Relaxed point defects in PbI2 (P63/mmc)

Each is one defect in a periodic cell, named by the atoms that it adds and removes. Nearby atoms may have rearranged, and its site needn't be the most stable one. Unless it was free, the lattice is the bulk crystal's, which may come from another functional.

One interstitial H atom (HI36Pb18, charge +1), loosely relaxed in r2SCAN+rVV10:
55
Lattice="13.1972 0 0 6.5986 11.4291 0 0 0 14.8762" pbc="T T T"
H 14.276 1.941 0.014
I 13.26 2.486 1.534
I 4.432 2.544 1.673
I 8.829 2.558 1.721
I 6.595 6.347 1.677
I 11.005 6.336 1.712
I 15.385 6.364 1.674
I 8.823 10.139 1.672
I 13.227 10.174 1.696
I 17.588 10.155 1.686
Pb 8.81 0.004 3.725
Pb 2.27 3.839 3.726
Pb 6.6 3.823 3.719
Pb 4.397 7.612 3.721
Pb 8.785 7.61 3.695
Pb 13.201 7.629 3.718
Pb 11.011 11.425 3.728
Pb 6.613 11.331 3.762
Pb 10.918 3.866 3.893
I 13.226 2.521 5.694
I 4.387 2.552 5.768
I 8.8 2.585 5.818
I 15.404 6.33 5.76
I 6.596 6.355 5.762
I 10.974 6.357 5.805
I 17.622 10.146 5.775
I 8.802 10.153 5.774
I 13.204 10.174 5.771
I 6.572 1.27 9.115
I 10.998 1.295 9.116
I 4.399 5.119 9.124
I 8.792 5.124 9.144
I 13.198 5.128 9.11
I 6.606 8.939 9.133
I 15.416 8.916 9.116
I 11.005 8.968 9.115
I 2.167 1.333 9.207
Pb 4.462 0.005 11.073
Pb 13.121 0.011 11.142
Pb 15.387 3.949 11.12
Pb 8.8 0.017 11.178
Pb 6.602 3.844 11.198
Pb 10.99 3.853 11.163
Pb 8.803 7.66 11.208
Pb 13.214 7.677 11.166
Pb 17.61 7.658 11.171
I 6.593 1.285 13.204
I 10.959 1.305 13.216
I 4.411 5.115 13.209
I 8.799 5.108 13.215
I 13.179 5.15 13.201
I 6.606 8.919 13.221
I 11.013 8.942 13.204
I 15.404 8.918 13.207
I 2.103 1.384 13.359
